Relaxed surfaces of AlSc4B6 (Cmmm)

Miller indices refer to the conventional cell with roughly a = 3.2 Å, b = 22.7 Å, c = 3.5 Å. A slab's termination, or an adsorbate's site, needn't be the most stable one. Unless it was free, the lattice is the bulk crystal's, which may come from another functional.

A (010) slab (1 Al, 6 B and 4 Sc atoms), relaxed in r2SCAN with the first 4 atoms held:
11
Lattice="3.1564 0 0 0 3.5523 0 0 0 24.6097" pbc="T T F"
B 1.578 0 10.87
Sc 0 1.776 11.764
B 1.578 0 12.686
B 0 0 13.58
Al 0 0 7.518
Sc 1.578 1.776 9.076
B 0 0 9.997
Sc 1.578 1.776 14.498
B 0 0 15.402
B 1.578 0 16.278
Sc 0 1.776 17.13
